Relaxed structures from a DFT study of Si on C's site near the interface of SiO2 on the polar faces of 4H-SiC

They can include metastable forms and reference structures, such as a clean host or a free molecule. Learned potentials proposed many of the starting structures, and made any amorphous part.

A periodic cell (C181H16O126Si241, charge +1, net moment 1 μB), relaxed in HSE06:
564
Lattice="10.6704 11.089 0 -11.524 11.089 0 -0.8096 0.6209 25.9901" pbc="T T T"
C 4.097 4.597 0.387
C 3.18 7.68 0.524
C 3.633 15.73 0.507
C 0.942 5.283 0.582
C -7.929 7.63 0.63
C -6.581 12.722 0.639
C -4.941 6.867 0.707
C 6.15 6.87 0.678
C -2.819 9.033 0.709
C 8.271 9.039 0.704
C 2.323 10.575 0.744
C -3.56 12.141 0.739
C 7.53 12.14 0.737
C 4.509 12.733 0.653
C 0.541 16.397 0.727
C 1.887 2.376 0.763
C -1.093 3.056 0.784
Si 2.742 5.855 0.774
C -1.914 6.07 0.801
C 0.186 8.3 0.802
C -5.787 9.816 0.781
C 5.305 9.831 0.781
C -8.779 10.565 0.764
C -0.671 11.21 0.773
C 10.423 11.209 0.773
C 1.461 13.484 0.764
C -1.51 14.146 0.797
C -4.491 14.983 0.783
C 6.605 14.986 0.787
C -2.341 17.162 0.808
C -0.245 19.385 0.81
Si -7.895 13.974 1.213
Si 3.202 13.998 1.237
Si 2.325 16.947 1.173
Si -6.221 8.087 1.335
Si 4.877 8.097 1.301
Si 1.897 8.836 1.316
Si -4.062 10.329 1.273
Si 7.035 10.337 1.272
Si -5.795 16.226 1.258
Si 5.308 16.224 1.298
Si -3.672 18.417 1.341
Si 1.469 19.91 1.347
Si 0.606 3.575 1.367
Si -2.361 4.324 1.394
Si -0.214 6.585 1.397
Si -3.245 7.326 1.351
Si -1.116 9.509 1.381
Si -7.059 11.039 1.359
Si 4.035 11.058 1.362
Si -10.066 11.746 1.391
Si 1.034 11.766 1.376
Si -4.927 13.267 1.358
Si 6.168 13.273 1.36
Si 0.179 14.678 1.391
Si -2.785 15.414 1.392
Si -0.653 17.68 1.439
Si -1.544 20.595 1.379
Si -1.89 12.461 1.504
Si 9.201 12.458 1.498
Si 2.722 5.808 2.994
C 2.324 16.936 3.126
C -3.229 7.322 3.232
C -6.218 8.065 3.218
C 4.905 8.129 3.207
C 1.897 8.888 3.225
C -4.061 10.314 3.193
C 7.039 10.332 3.19
C -7.05 11.005 3.239
C 4.036 11.057 3.243
C -4.931 13.242 3.243
C 6.167 13.251 3.243
C -7.883 13.906 3.16
C 3.195 13.999 3.165
C -5.791 16.193 3.182
C 5.302 16.204 3.198
C -3.654 18.414 3.23
C 1.478 19.891 3.235
C 0.571 3.555 3.258
C -2.359 4.363 3.267
C -0.234 6.571 3.27
C -1.096 9.532 3.263
C -10.058 11.743 3.269
C 1.039 11.794 3.257
C -1.923 12.483 3.338
C 9.156 12.467 3.332
C 0.191 14.712 3.267
C -2.784 15.446 3.264
C -0.65 17.666 3.292
C -1.528 20.611 3.261
Si -4.512 8.576 3.838
Si 6.62 8.612 3.836
Si 4.882 14.485 3.847
Si 1.915 15.224 3.824
Si 4.021 17.429 3.826
Si 0.18 1.857 3.924
Si 2.291 3.882 3.921
Si -0.651 4.835 3.903
Si -3.662 5.597 3.858
Si 4.666 6.449 3.937
Si -1.541 7.821 3.887
Si -7.488 9.29 3.867
Si 3.61 9.344 3.877
Si 0.606 10.088 3.882
Si -2.376 10.759 3.903
Si 8.724 10.751 3.903
Si -5.353 11.513 3.865
Si 5.746 11.533 3.865
Si -8.326 12.211 3.859
Si 2.758 12.288 3.859
Si -0.221 13.006 3.924
Si -3.227 13.723 3.895
Si 7.869 13.726 3.894
Si -6.221 14.462 3.857
Si -1.075 15.942 3.897
Si -4.059 16.686 3.856
Si 1.071 18.161 3.853
Si -1.941 18.897 3.889
Si 0.19 21.104 3.885
Si 1.36 7.277 3.966
C -3.655 5.598 5.747
C -4.509 8.568 5.735
C 6.59 8.575 5.735
C 4.885 14.474 5.745
C 1.916 15.219 5.734
C -4.084 16.687 5.744
C 4.026 17.433 5.728
C 1.065 18.163 5.747
C 0.195 1.89 5.798
C 2.334 4.086 5.791
C -0.648 4.852 5.779
C 4.481 6.363 5.777
C 1.472 7.11 5.803
C -1.514 7.811 5.767
C -7.49 9.3 5.76
C 3.606 9.313 5.769
C 0.62 10.045 5.775
C -2.375 10.758 5.78
C 8.722 10.756 5.781
C -5.356 11.506 5.755
C 5.742 11.512 5.756
C -8.339 12.25 5.762
C 2.756 12.27 5.761
C -0.228 12.995 5.796
C -3.23 13.723 5.772
C 7.87 13.724 5.773
C -6.218 14.472 5.754
C -1.083 15.943 5.771
C -1.943 18.898 5.769
C 0.192 21.114 5.776
Si 0.624 3.612 6.412
Si -2.372 4.363 6.378
Si 2.756 5.839 6.38
Si -0.236 6.58 6.4
Si -3.238 7.329 6.365
Si -6.214 8.065 6.373
Si 4.893 8.097 6.405
Si 1.908 8.832 6.426
Si -1.088 9.539 6.402
Si -4.083 10.278 6.399
Si 7.015 10.287 6.403
Si -7.058 11.017 6.397
Si 4.038 11.041 6.398
Si -10.044 11.75 6.408
Si 1.055 11.773 6.41
Si -1.946 12.488 6.389
Si 9.146 12.483 6.393
Si -4.938 13.223 6.383
Si 6.158 13.233 6.381
Si -7.906 13.957 6.42
Si 3.186 13.99 6.39
Si 0.214 14.724 6.384
Si -2.793 15.449 6.377
Si -5.781 16.189 6.389
Si 5.301 16.203 6.363
Si 2.336 16.936 6.385
Si -0.643 17.67 6.373
Si -3.66 18.421 6.366
Si 1.48 19.885 6.392
Si -1.516 20.621 6.403
C -3.235 7.336 8.237
C -2.794 15.449 8.25
C 5.299 16.204 8.243
C -0.64 17.674 8.245
C -3.665 18.425 8.237
C 0.638 3.625 8.276
C -2.367 4.36 8.252
C 2.758 5.844 8.274
C -0.217 6.584 8.261
C -6.21 8.066 8.265
C 4.888 8.075 8.282
C -9.19 8.798 8.279
C 1.908 8.81 8.298
C -1.085 9.538 8.282
C -4.083 10.282 8.287
C 7.013 10.284 8.29
C -7.061 11.02 8.289
C 4.035 11.029 8.291
C -10.045 11.759 8.294
C 1.053 11.766 8.295
C -1.947 12.483 8.257
C 9.148 12.481 8.261
C -4.943 13.215 8.262
C 6.154 13.219 8.261
C -7.906 13.967 8.303
C 3.187 13.98 8.286
C 0.218 14.722 8.258
C -5.795 16.2 8.257
C 2.332 16.934 8.279
C -1.514 20.626 8.283
Si -1.941 6.116 8.834
Si -4.529 14.944 8.845
Si 6.563 14.95 8.839
Si -2.361 17.207 8.826
Si -1.063 3.105 8.861
Si 1.05 5.346 8.92
Si -4.934 6.834 8.891
Si -7.908 7.568 8.918
Si 3.188 7.57 8.925
Si 0.196 8.306 8.912
Si -2.801 9.048 8.906
Si -5.788 9.783 8.925
Si 5.309 9.795 8.935
Si -8.765 10.522 8.919
Si 2.334 10.536 8.929
Si -11.763 11.267 8.912
Si -0.664 11.271 8.911
Si -3.648 12.008 8.92
Si 7.446 12.011 8.922
Si 4.456 12.749 8.945
Si -9.616 13.486 8.936
Si 1.484 13.497 8.928
Si -1.482 14.197 8.851
Si -7.491 15.695 8.926
Si 3.607 15.702 8.92
Si 0.626 16.439 8.913
Si -5.358 17.924 8.898
Si -0.229 19.392 8.903
Si -3.228 20.138 8.907
Si -6.637 12.735 8.953
C -1.047 3.093 10.715
C -1.937 6.121 10.676
C -1.471 14.184 10.708
C -4.54 14.936 10.689
C 6.555 14.938 10.685
C -2.362 17.211 10.671
C 1.052 5.343 10.822
C -4.931 6.832 10.783
C -7.904 7.569 10.819
C 3.193 7.568 10.823
C 0.193 8.297 10.794
C -2.801 9.046 10.796
C -5.787 9.784 10.825
C 5.308 9.788 10.831
C -8.77 10.525 10.803
C 2.328 10.529 10.809
C -11.766 11.275 10.799
C -0.668 11.276 10.798
C -3.645 12.012 10.825
C 7.45 12.013 10.827
C -9.617 13.498 10.834
C 1.481 13.502 10.829
C -7.487 15.699 10.825
C 3.611 15.701 10.822
C 0.625 16.434 10.818
C -5.358 17.921 10.787
C -0.234 19.385 10.789
C -3.23 20.135 10.797
C -6.642 12.738 10.873
C 4.453 12.743 10.869
Si -2.368 4.355 11.097
Si -2.791 15.444 11.094
Si -5.326 5.095 11.389
Si -0.259 6.562 11.401
Si -3.217 7.3 11.39
Si -9.201 8.8 11.418
Si 1.896 8.802 11.422
Si -1.085 9.545 11.398
Si -4.077 10.281 11.441
Si 7.02 10.282 11.444
Si -10.053 11.763 11.411
Si 1.044 11.769 11.411
Si -5.752 16.182 11.392
Si -0.685 17.652 11.397
Si -3.641 18.389 11.39
Si -1.511 20.632 11.396
Si -1.512 1.426 11.46
Si 0.601 3.621 11.461
Si 2.764 5.845 11.458
Si -6.196 8.061 11.465
Si 4.901 8.062 11.469
Si -7.076 10.997 11.484
Si 4.022 11.003 11.487
Si -1.937 12.517 11.456
Si -4.917 13.253 11.456
Si 6.178 13.256 11.454
Si -7.923 13.989 11.505
Si 3.174 13.994 11.503
Si 0.176 14.713 11.458
Si 2.337 16.934 11.454
C -2.36 4.338 12.818
C -2.785 15.427 12.815
C -5.28 5.082 13.266
C -0.286 6.531 13.296
C -3.197 7.269 13.281
C -9.221 8.795 13.289
C 1.877 8.797 13.292
C -1.082 9.559 13.263
C -4.078 10.28 13.326
C 7.02 10.28 13.328
C -10.049 11.766 13.264
C 1.048 11.769 13.264
C -5.707 16.17 13.268
C -0.713 17.62 13.294
C -3.623 18.357 13.281
C -1.509 20.646 13.262
C -1.516 1.452 13.431
C 0.562 3.625 13.408
C 2.784 5.859 13.357
C -6.178 8.055 13.403
C 4.919 8.055 13.405
C -7.079 10.979 13.402
C 4.019 10.981 13.404
C -1.942 12.542 13.428
C -4.903 13.267 13.383
C 6.193 13.267 13.382
C 0.136 14.716 13.407
C 2.357 16.948 13.355
C -7.942 14.01 13.461
C 3.155 14.012 13.46
Si -0.905 4.792 13.845
Si -3.46 5.437 13.792
Si -1.502 7.814 13.844
Si -1.331 15.882 13.843
Si -3.886 16.525 13.791
Si -1.929 18.903 13.844
Si -2.743 2.881 13.876
Si -6.543 6.298 13.92
Si 4.555 6.298 13.922
Si 1.42 7.072 13.894
Si -10.48 10.045 13.882
Si 0.617 10.047 13.883
Si -2.369 10.775 13.928
Si 8.729 10.774 13.93
Si -3.168 13.971 13.874
Si 0.993 18.16 13.892
Si 0.224 1.872 13.993
Si 2.245 4.196 14.038
Si -4.434 8.526 13.959
Si 6.664 8.526 13.96
Si -7.544 9.213 14.031
Si 3.554 9.215 14.034
Si -5.356 11.517 13.965
Si 5.741 11.519 13.967
Si -8.364 12.235 13.962
Si 2.733 12.238 13.961
Si -0.203 12.963 13.992
Si -6.176 14.503 13.961
Si 4.921 14.505 13.96
Si 1.818 15.286 14.04
C -2.379 4.407 15.133
C -2.804 15.496 15.131
H 1.259 7.143 15.341
H 0.831 18.231 15.339
O -6.306 6.16 15.546
O 4.792 6.159 15.549
O -1.557 7.943 15.472
O -10.429 10.212 15.524
O 0.669 10.216 15.525
O -1.984 19.031 15.473
O 1.987 4.485 15.65
O -4.104 8.56 15.587
O 6.993 8.559 15.588
O -7.778 8.935 15.645
O 3.323 8.935 15.648
O -2.363 10.511 15.557
O 8.736 10.509 15.559
O -5.466 11.529 15.579
O 5.631 11.529 15.58
O -8.574 12.115 15.59
O 2.524 12.119 15.589
O 0 12.748 15.65
O -6.016 14.717 15.589
O 5.083 14.719 15.588
O 0.427 1.655 15.651
O 1.56 15.573 15.654
Si -2.61 9.001 16.123
Si -3.036 20.089 16.125
H -2.396 4.448 16.218
Si -9.997 11.629 16.217
Si 1.101 11.634 16.216
H -2.821 15.537 16.215
Si -6.346 16 16.518
Si 4.753 16.002 16.517
H -0.703 1.761 17.085
Si 2.392 5.134 17.086
O 2.434 6.748 17.085
Si -8.026 8.24 17.105
Si 3.072 8.242 17.108
Si -5.303 11.831 17.142
Si 5.786 11.834 17.144
H -1.125 12.857 17.082
Si 1.966 16.221 17.091
O 2.008 17.835 17.082
O -4.074 12.858 17.315
O 7.017 12.86 17.317
O -7.654 15.659 17.399
O 3.446 15.658 17.399
O -4.834 5.274 17.652
O -2.346 8.94 17.689
O -6.635 12.537 17.748
O 4.455 12.547 17.743
O -5.263 16.359 17.654
O -2.775 20.03 17.691
O -6.565 8.179 17.778
O 4.529 8.181 17.788
O -9.877 11.486 17.816
O 1.223 11.493 17.814
O -1.087 1.54 17.942
O -5.024 10.396 17.852
O 6.06 10.402 17.86
O -1.507 12.636 17.94
O -9.018 9.091 18.058
O 2.078 9.096 18.056
O 1.491 4.577 18.308
O 1.075 15.675 18.323
Si -2.919 13.243 18.375
Si 8.174 13.241 18.377
O -2.39 3.773 18.502
O -2.816 14.864 18.502
Si -5.523 9.061 18.623
Si 5.57 9.065 18.634
O -2.152 6.473 18.706
O -2.588 17.561 18.702
Si -2.712 7.979 18.929
Si -9.625 10.311 18.931
Si 1.475 10.318 18.928
Si -3.142 19.068 18.931
O -4.322 8.063 19.034
O -4.751 19.158 19.04
Si -6.98 13.296 19.141
Si 4.118 13.304 19.139
Si -5.228 5.034 19.246
Si -5.657 16.118 19.248
O -8.542 13.682 19.256
O 2.558 13.692 19.272
O -6.056 14.566 19.415
O 5.047 14.571 19.412
Si -2.41 5.066 19.478
Si -2.839 16.156 19.478
Si 1.874 3.695 19.624
O 0.063 10.015 19.64
Si 1.453 14.796 19.645
O -0.365 21.099 19.647
H -6.275 5.933 19.721
H -6.704 17.017 19.723
O -3.351 12.544 19.77
O 7.739 12.544 19.772
O -6.246 9.55 19.965
O 4.852 9.551 19.981
O -3.883 5.223 20.128
O -4.312 16.307 20.129
O 0.522 2.991 20.168
O -8.596 10.647 20.157
O 2.503 10.655 20.155
O 0.098 14.093 20.184
O -2.054 8.588 20.258
O -6.582 12.246 20.294
O 4.524 12.25 20.284
O -2.478 19.668 20.261
O -1.318 4.838 20.64
O -1.746 15.936 20.64
Si -7.046 10.751 20.658
Si 4.052 10.761 20.661
O 2.425 4.647 20.845
Si -1.009 9.686 20.799
Si -1.437 20.768 20.807
O 2.005 15.74 20.872
Si -0.518 3.579 21.273
O -1.846 10.973 21.302
O 9.237 10.963 21.302
Si -2.849 12.247 21.267
Si 8.242 12.242 21.269
Si -0.946 14.683 21.284
O -1.555 2.444 21.727
O -1.986 13.544 21.73
O 1.038 6.674 21.759
O 0.634 17.782 21.764
Si 1.65 5.223 22.147
O -0.232 9.011 22.054
O -0.664 20.102 22.066
O -6.566 10.642 22.204
O 4.522 10.67 22.211
O -4.171 12.008 22.192
O 6.92 12.023 22.201
Si 1.225 16.326 22.171
O 0.413 4.196 22.47
O -0.02 15.303 22.482
Si 0.18 7.627 22.741
Si -0.225 18.724 22.758
Si -5.463 11.493 23.044
Si 5.619 11.526 23.053
O -1.166 6.812 23.189
O -1.546 17.884 23.219
O 2.563 5.46 23.467
O 2.104 16.568 23.511
O -6.302 12.597 23.838
O 4.78 12.647 23.831
O 1.158 7.92 24.018
O 0.726 19.013 24.044
O -2.377 4.461 24.089
O -2.698 15.559 24.125
O 3.954 8.219 24.22
O -7.307 14.758 24.155
O 3.737 14.806 24.245
O -1.359 2.052 24.335
O -6.027 6.012 24.316
O -7.159 8.209 24.285
O -4.416 8.245 24.298
O -8.725 10.131 24.343
O 2.374 10.179 24.25
O -4.911 10.642 24.289
O 6.164 10.662 24.296
O -11.099 11.284 24.344
O -0.003 11.277 24.338
O -1.782 13.126 24.333
O -6.417 17.107 24.256
O -4.83 19.352 24.285
Si -1.599 5.87 24.42
O -2.37 10.37 24.36
O -8.895 12.695 24.382
O 2.189 12.726 24.382
O -2.809 21.485 24.354
Si -7.773 16.224 24.518
Si -1.931 16.972 24.485
Si 3.257 16.27 24.608
Si 2.458 8.633 24.68
Si -7.421 13.282 24.736
Si -5.782 7.528 24.829
Si 5.325 7.535 24.788
Si -8.659 8.577 24.77
Si -3.77 9.668 24.842
Si 7.319 9.692 24.837
Si 3.661 13.309 24.755
Si -9.599 11.342 24.911
Si 1.5 11.362 24.887
Si -1.469 11.638 24.899
Si 9.63 11.652 24.899
Si -2.338 3.132 25.05
Si -2.735 14.219 25.063
O -0.208 5.558 25.217
O -0.526 16.759 25.308
O -2.566 6.777 25.357
O -4.088 13.247 25.356
O 6.993 13.239 25.352
O -2.967 17.859 25.369
H 0.991 2.998 25.659
H -0.648 8.887 25.697
H -6.621 10.445 25.679
H 4.471 10.477 25.679
H 0.571 14.122 25.66
H -5.263 15.58 25.679
H 5.823 15.594 25.683
H -1.073 19.96 25.705
